Relaxed structures from a DFT study of CH3C(O)CHC(CH2)O adsorbed on Pt(111)

They can include metastable forms and reference structures, such as a clean host or a free molecule. Learned potentials proposed many of the starting structures, and made any amorphous part.

A slab (C5H6O2Pt76), relaxed in rev-vdW-DF2 with the first 38 atoms held:
89
Lattice="12.1874 0 0 -6.0937 10.5546 0 0 0 25" pbc="T T F"
Pt 0 0 6
Pt 4.811 0.555 6
Pt 9.622 1.111 6
Pt 2.245 1.667 6
Pt 7.056 2.222 6
Pt -0.321 2.777 6
Pt 4.49 3.333 6
Pt 9.301 3.889 6
Pt 1.924 4.444 6
Pt 6.735 5 6
Pt -0.641 5.555 6
Pt 4.169 6.111 6
Pt -3.207 6.666 6
Pt 1.604 7.222 6
Pt 6.414 7.777 6
Pt -0.962 8.333 6
Pt 3.849 8.888 6
Pt -3.528 9.444 6
Pt 1.283 9.999 6
Pt 3.207 0.37 8.283
Pt 8.018 0.926 8.283
Pt 0.641 1.481 8.283
Pt 5.452 2.037 8.283
Pt 10.263 2.592 8.283
Pt 2.886 3.148 8.283
Pt 7.697 3.703 8.283
Pt 0.321 4.259 8.283
Pt 5.132 4.814 8.283
Pt -2.245 5.37 8.283
Pt 2.566 5.925 8.283
Pt 7.377 6.481 8.283
Pt 0 7.036 8.283
Pt 4.811 7.592 8.283
Pt -2.566 8.147 8.283
Pt 2.245 8.703 8.283
Pt -5.132 9.258 8.283
Pt -0.321 9.814 8.283
Pt 4.49 10.369 8.283
Pt 6.437 0.733 10.534
Pt 3.868 1.841 10.529
Pt 1.295 2.96 10.533
Pt 6.114 3.506 10.527
Pt -1.28 4.076 10.53
Pt 3.542 4.621 10.522
Pt 8.348 5.178 10.534
Pt 0.974 5.739 10.535
Pt -1.599 6.853 10.531
Pt 0.657 8.513 10.535
Pt -1.911 9.623 10.526
Pt 1.601 0.185 10.556
Pt 11.227 1.291 10.576
Pt 8.685 2.382 10.571
Pt 5.787 6.297 10.55
Pt 3.225 7.423 10.562
Pt -4.185 7.959 10.577
Pt 5.461 9.075 10.584
Pt 2.916 10.178 10.587
Pt 0.126 0.053 12.848
Pt 4.845 0.564 12.836
Pt 2.319 1.702 12.83
Pt 7.061 2.23 12.839
Pt -0.28 2.829 12.807
Pt 4.525 3.335 12.829
Pt 9.324 3.909 12.835
Pt 1.95 4.449 12.834
Pt 6.767 4.978 12.819
Pt -0.62 5.563 12.834
Pt 4.169 6.061 12.804
Pt -3.156 6.657 12.833
Pt 1.594 7.201 12.839
Pt -0.936 8.329 12.835
Pt -3.439 9.454 12.829
Pt 1.267 9.993 12.822
Pt 9.6 1.151 12.948
Pt 6.479 7.774 12.885
Pt 3.826 8.826 12.917
C 9.784 0.895 15.032
O 6.129 7.618 15.016
C 4.096 8.932 15.017
C 4.632 10.325 15.008
O 5.897 10.54 14.978
H 8.791 0.672 15.439
H 10.232 1.81 15.437
C 5.023 7.895 15.53
H 3.105 8.869 15.484
H 3.698 6.599 16.561
C 4.622 7.164 16.774
H 5.411 6.471 17.087
H 4.386 7.874 17.581

A slab (C5H6O2Pt76), relaxed in rev-vdW-DF2 with the first 38 atoms held:
89
Lattice="12.1874 0 0 -6.0937 10.5546 0 0 0 25" pbc="T T F"
Pt 0 0 6
Pt 4.811 0.555 6
Pt 9.622 1.111 6
Pt 2.245 1.667 6
Pt 7.056 2.222 6
Pt -0.321 2.777 6
Pt 4.49 3.333 6
Pt 9.301 3.889 6
Pt 1.924 4.444 6
Pt 6.735 5 6
Pt -0.641 5.555 6
Pt 4.169 6.111 6
Pt -3.207 6.666 6
Pt 1.604 7.222 6
Pt 6.414 7.777 6
Pt -0.962 8.333 6
Pt 3.849 8.888 6
Pt -3.528 9.444 6
Pt 1.283 9.999 6
Pt 3.207 0.37 8.283
Pt 8.018 0.926 8.283
Pt 0.641 1.481 8.283
Pt 5.452 2.037 8.283
Pt 10.263 2.592 8.283
Pt 2.886 3.148 8.283
Pt 7.697 3.703 8.283
Pt 0.321 4.259 8.283
Pt 5.132 4.814 8.283
Pt -2.245 5.37 8.283
Pt 2.566 5.925 8.283
Pt 7.377 6.481 8.283
Pt 0 7.036 8.283
Pt 4.811 7.592 8.283
Pt -2.566 8.147 8.283
Pt 2.245 8.703 8.283
Pt -5.132 9.258 8.283
Pt -0.321 9.814 8.283
Pt 4.49 10.369 8.283
Pt 1.598 0.167 10.534
Pt 6.411 0.729 10.523
Pt 11.22 1.283 10.535
Pt 3.841 1.837 10.53
Pt 8.655 2.393 10.534
Pt 1.279 2.951 10.528
Pt 6.09 3.505 10.534
Pt -1.281 4.063 10.533
Pt 8.341 5.175 10.531
Pt -1.608 6.841 10.532
Pt -1.931 9.614 10.526
Pt 3.538 4.628 10.556
Pt 0.974 5.75 10.573
Pt 5.773 6.294 10.575
Pt 3.214 7.397 10.583
Pt -4.194 7.949 10.569
Pt 0.647 8.501 10.552
Pt 5.442 9.05 10.588
Pt 2.902 10.16 10.564
Pt 0.014 0.028 12.818
Pt 4.808 0.528 12.83
Pt 9.617 1.141 12.841
Pt 2.247 1.639 12.834
Pt 7.057 2.203 12.84
Pt -0.331 2.768 12.835
Pt 4.496 3.255 12.834
Pt 9.301 3.876 12.836
Pt 1.899 4.37 12.829
Pt 6.765 4.942 12.81
Pt -0.665 5.524 12.829
Pt -3.192 6.641 12.833
Pt -0.985 8.322 12.819
Pt -3.513 9.439 12.835
Pt 1.253 10.032 12.806
Pt 4.164 5.978 12.851
Pt 1.581 7.174 12.883
Pt 6.466 7.782 12.944
Pt 3.814 8.949 12.915
O 4.269 6.296 14.975
O 1.624 7.547 15.016
C 4.713 7.502 15.005
C 6.157 7.758 15.027
C 3.773 8.659 15.018
H 6.729 6.915 15.433
H 6.459 8.73 15.433
C 2.411 8.372 15.528
H 4.212 9.55 15.485
H 1.949 10.172 16.552
C 1.971 9.09 16.767
H 0.974 8.756 17.073
H 2.697 8.938 17.58

A slab (C5H6O2Pt76), relaxed in rev-vdW-DF2 with the first 38 atoms held:
89
Lattice="12.1874 0 0 -6.0937 10.5546 0 0 0 25" pbc="T T F"
Pt 0 0 6
Pt 4.811 0.555 6
Pt 9.622 1.111 6
Pt 2.245 1.667 6
Pt 7.056 2.222 6
Pt -0.321 2.777 6
Pt 4.49 3.333 6
Pt 9.301 3.889 6
Pt 1.924 4.444 6
Pt 6.735 5 6
Pt -0.641 5.555 6
Pt 4.169 6.111 6
Pt -3.207 6.666 6
Pt 1.604 7.222 6
Pt 6.414 7.777 6
Pt -0.962 8.333 6
Pt 3.849 8.888 6
Pt -3.528 9.444 6
Pt 1.283 9.999 6
Pt 3.207 0.37 8.283
Pt 8.018 0.926 8.283
Pt 0.641 1.481 8.283
Pt 5.452 2.037 8.283
Pt 10.263 2.592 8.283
Pt 2.886 3.148 8.283
Pt 7.697 3.703 8.283
Pt 0.321 4.259 8.283
Pt 5.132 4.814 8.283
Pt -2.245 5.37 8.283
Pt 2.566 5.925 8.283
Pt 7.377 6.481 8.283
Pt 0 7.036 8.283
Pt 4.811 7.592 8.283
Pt -2.566 8.147 8.283
Pt 2.245 8.703 8.283
Pt -5.132 9.258 8.283
Pt -0.321 9.814 8.283
Pt 4.49 10.369 8.283
Pt 6.413 0.743 10.533
Pt 8.665 2.401 10.533
Pt 6.096 3.514 10.529
Pt 8.35 5.18 10.533
Pt 5.784 6.288 10.53
Pt 3.217 7.404 10.531
Pt -4.157 7.957 10.526
Pt 0.642 8.521 10.529
Pt 5.461 9.068 10.521
Pt -1.921 9.628 10.533
Pt 2.894 10.182 10.534
Pt 1.612 0.195 10.551
Pt 11.239 1.312 10.556
Pt 3.827 1.853 10.578
Pt 1.29 2.973 10.594
Pt -1.263 4.066 10.577
Pt 3.519 4.628 10.565
Pt 0.967 5.733 10.573
Pt -1.582 6.829 10.573
Pt 4.851 0.56 12.838
Pt 9.608 1.101 12.833
Pt 7.072 2.228 12.835
Pt 4.562 3.35 12.837
Pt 9.28 3.888 12.814
Pt 6.755 5.012 12.837
Pt 4.223 6.142 12.827
Pt -3.223 6.682 12.836
Pt 1.633 7.283 12.801
Pt 6.434 7.782 12.829
Pt -0.95 8.376 12.836
Pt 3.863 8.897 12.833
Pt -3.508 9.43 12.82
Pt 1.297 10.018 12.833
Pt 6.082 10.504 12.804
Pt 2.302 1.666 12.896
Pt -0.331 2.709 12.898
Pt 2.022 4.494 12.92
Pt -0.675 5.621 12.887
C -0.081 2.893 14.997
C 0.477 4.277 14.996
C 1.901 4.559 15.033
O -0.375 5.252 14.972
O 1.892 1.491 15.057
H -1.086 2.899 15.437
H 2.56 3.789 15.44
H 2.131 5.577 15.366
C 0.751 1.775 15.499
H 11.428 0.512 16.293
C 0.199 0.95 16.62
H 0.897 0.151 16.894
H -0.023 1.587 17.491

A slab (C5H6O2Pt76), relaxed in rev-vdW-DF2 with the first 38 atoms held:
89
Lattice="12.1874 0 0 -6.0937 10.5546 0 0 0 25" pbc="T T F"
Pt 0 0 6
Pt 4.811 0.555 6
Pt 9.622 1.111 6
Pt 2.245 1.667 6
Pt 7.056 2.222 6
Pt -0.321 2.777 6
Pt 4.49 3.333 6
Pt 9.301 3.889 6
Pt 1.924 4.444 6
Pt 6.735 5 6
Pt -0.641 5.555 6
Pt 4.169 6.111 6
Pt -3.207 6.666 6
Pt 1.604 7.222 6
Pt 6.414 7.777 6
Pt -0.962 8.333 6
Pt 3.849 8.888 6
Pt -3.528 9.444 6
Pt 1.283 9.999 6
Pt 3.207 0.37 8.283
Pt 8.018 0.926 8.283
Pt 0.641 1.481 8.283
Pt 5.452 2.037 8.283
Pt 10.263 2.592 8.283
Pt 2.886 3.148 8.283
Pt 7.697 3.703 8.283
Pt 0.321 4.259 8.283
Pt 5.132 4.814 8.283
Pt -2.245 5.37 8.283
Pt 2.566 5.925 8.283
Pt 7.377 6.481 8.283
Pt 0 7.036 8.283
Pt 4.811 7.592 8.283
Pt -2.566 8.147 8.283
Pt 2.245 8.703 8.283
Pt -5.132 9.258 8.283
Pt -0.321 9.814 8.283
Pt 4.49 10.369 8.283
Pt 6.422 0.726 10.534
Pt 3.854 1.843 10.524
Pt 6.097 3.513 10.524
Pt 3.527 4.623 10.525
Pt 8.344 5.178 10.527
Pt 0.973 5.739 10.542
Pt -1.604 6.837 10.531
Pt 0.647 8.504 10.532
Pt 5.448 9.075 10.546
Pt -1.925 9.614 10.524
Pt 1.595 0.178 10.553
Pt 11.229 1.305 10.569
Pt 8.67 2.391 10.553
Pt 1.273 2.958 10.569
Pt -1.262 4.053 10.579
Pt 5.778 6.3 10.557
Pt 3.223 7.424 10.565
Pt -4.202 7.949 10.595
Pt 2.905 10.172 10.575
Pt 4.823 0.546 12.832
Pt 9.522 1.123 12.838
Pt 2.303 1.671 12.811
Pt 7.015 2.228 12.824
Pt 4.501 3.33 12.829
Pt 9.296 3.922 12.82
Pt 1.942 4.45 12.838
Pt 6.743 4.976 12.823
Pt -0.621 5.562 12.841
Pt 4.161 6.076 12.812
Pt -3.163 6.651 12.836
Pt 1.619 7.22 12.841
Pt -0.94 8.323 12.831
Pt -3.462 9.438 12.827
Pt 1.261 9.969 12.829
Pt -6.042 10.553 12.826
Pt 6.462 7.747 12.91
Pt -0.286 2.793 12.985
Pt 3.884 8.87 12.965
O 5.783 7.944 14.864
C 5.667 10.316 14.872
O 9.77 1.094 14.958
C 11.06 1.05 14.991
C 4.944 8.984 14.954
C -0.374 2.314 15.054
H 0.653 2.228 15.428
H -5.537 10.271 15.366
H -0.947 3.122 15.526
H 3.408 7.788 15.869
H 3.089 9.561 15.923
C 3.857 8.783 15.99
H 4.327 8.833 16.989

A slab (C5H6O2Pt76), relaxed in rev-vdW-DF2 with the first 38 atoms held:
89
Lattice="12.1874 0 0 -6.0937 10.5546 0 0 0 25" pbc="T T F"
Pt 0 0 6
Pt 4.811 0.555 6
Pt 9.622 1.111 6
Pt 2.245 1.667 6
Pt 7.056 2.222 6
Pt -0.321 2.777 6
Pt 4.49 3.333 6
Pt 9.301 3.889 6
Pt 1.924 4.444 6
Pt 6.735 5 6
Pt -0.641 5.555 6
Pt 4.169 6.111 6
Pt -3.207 6.666 6
Pt 1.604 7.222 6
Pt 6.414 7.777 6
Pt -0.962 8.333 6
Pt 3.849 8.888 6
Pt -3.528 9.444 6
Pt 1.283 9.999 6
Pt 3.207 0.37 8.283
Pt 8.018 0.926 8.283
Pt 0.641 1.481 8.283
Pt 5.452 2.037 8.283
Pt 10.263 2.592 8.283
Pt 2.886 3.148 8.283
Pt 7.697 3.703 8.283
Pt 0.321 4.259 8.283
Pt 5.132 4.814 8.283
Pt -2.245 5.37 8.283
Pt 2.566 5.925 8.283
Pt 7.377 6.481 8.283
Pt 0 7.036 8.283
Pt 4.811 7.592 8.283
Pt -2.566 8.147 8.283
Pt 2.245 8.703 8.283
Pt -5.132 9.258 8.283
Pt -0.321 9.814 8.283
Pt 4.49 10.369 8.283
Pt 1.62 0.186 10.537
Pt 11.234 1.293 10.532
Pt 1.301 2.958 10.537
Pt -1.272 4.061 10.534
Pt 8.349 5.182 10.526
Pt 0.98 5.727 10.535
Pt -1.593 6.839 10.535
Pt -4.165 7.957 10.536
Pt 0.652 8.503 10.525
Pt 5.458 9.071 10.537
Pt -1.915 9.623 10.521
Pt 2.899 10.171 10.535
Pt 6.429 0.739 10.551
Pt 3.871 1.885 10.582
Pt 8.643 2.398 10.586
Pt 6.109 3.509 10.566
Pt 3.558 4.629 10.59
Pt 5.761 6.294 10.565
Pt 3.226 7.383 10.569
Pt 4.804 0.508 12.795
Pt 9.675 1.095 12.832
Pt 2.253 1.654 12.84
Pt -0.294 2.771 12.835
Pt 9.361 3.898 12.833
Pt 1.921 4.432 12.825
Pt 6.814 5.043 12.783
Pt -0.618 5.555 12.833
Pt -3.167 6.675 12.834
Pt 1.605 7.219 12.827
Pt 6.445 7.798 12.827
Pt -0.942 8.323 12.829
Pt 3.873 8.893 12.837
Pt -3.509 9.439 12.832
Pt 1.312 9.96 12.812
Pt -6.068 10.551 12.834
Pt 7.123 2.188 12.913
Pt 4.524 3.326 12.943
Pt 4.155 6.136 12.996
H 6.076 4.363 14.762
C 5.17 3.716 14.924
O 6.696 1.919 15.022
C 4.102 5.998 15.079
H 5.035 6.485 15.411
C 5.67 2.467 15.514
C 4.069 4.553 15.51
H 3.228 6.532 15.472
O 3.226 4.121 16.286
H 4.007 1.557 16.449
C 5.043 1.833 16.708
H 5.615 0.95 17.011
H 4.954 2.559 17.529
